Relaxed surfaces of NaNbMo2S6 (P-3)

Miller indices refer to the conventional cell with roughly a = 5.6 Å, c = 13.4 Å. A slab's termination, or an adsorbate's site, needn't be the most stable one. Unless it was free, the lattice is the bulk crystal's, which may come from another functional.

A (0001) slab (4 Mo, 2 Na, 2 Nb and 12 S atoms), relaxed in r2SCAN+rVV10:
20
Lattice="5.6326 0 0 -2.8163 4.878 0 0 0 25.1224" pbc="T T F"
S 0.9 1.625 7.406
S -1.859 3.286 7.406
S 0.959 4.845 7.406
Nb 2.816 1.626 8.945
Mo 0 0 8.963
Mo 0 3.252 8.959
S 0.901 1.619 10.506
S -1.865 3.288 10.506
S 0.964 4.849 10.506
Na 2.816 1.626 12.539
Na 0 3.252 12.583
S 1.852 0.029 14.616
S 4.681 1.59 14.616
S 1.915 3.259 14.616
Mo 0 0 16.16
Mo 2.816 1.626 16.163
Nb 0 3.252 16.177
S 1.857 0.033 17.717
S 4.676 1.592 17.717
S 1.916 3.253 17.717

A (0001) slab (8 Mo, 4 Na, 4 Nb and 24 S atoms), relaxed in r2SCAN+rVV10 with the first 22 atoms held:
40
Lattice="5.6326 0 0 -2.8163 4.878 0 0 0 38.5032" pbc="T T F"
Na 2.816 1.626 12.54
Na 0 3.252 12.583
S 1.851 0.029 14.614
S 4.682 1.589 14.614
S 1.916 3.261 14.614
Mo 0 0 16.159
Mo 2.816 1.626 16.159
Nb 0 3.252 16.175
S 1.86 0.033 17.712
S 4.674 1.595 17.712
S 1.914 3.251 17.712
S 0.902 1.627 20.791
S -1.858 3.283 20.791
S 0.956 4.845 20.791
Mo 0 0 22.344
Nb 2.816 1.626 22.328
Mo 0 3.252 22.344
S 0.901 1.617 23.889
S -1.866 3.289 23.889
S 0.965 4.849 23.889
Na 2.816 1.626 25.92
Na 0 3.252 25.964
S 0.9 1.625 7.406
S -1.859 3.286 7.406
S 0.959 4.845 7.406
Nb 2.816 1.626 8.945
Mo 0 0 8.963
Mo 0 3.252 8.959
S 0.901 1.619 10.506
S -1.865 3.288 10.506
S 0.964 4.849 10.506
S 1.852 0.029 27.997
S 4.681 1.59 27.997
S 1.915 3.259 27.997
Mo 0 0 29.54
Mo 2.816 1.626 29.544
Nb 0 3.252 29.558
S 1.857 0.033 31.097
S 4.676 1.592 31.097
S 1.916 3.253 31.097
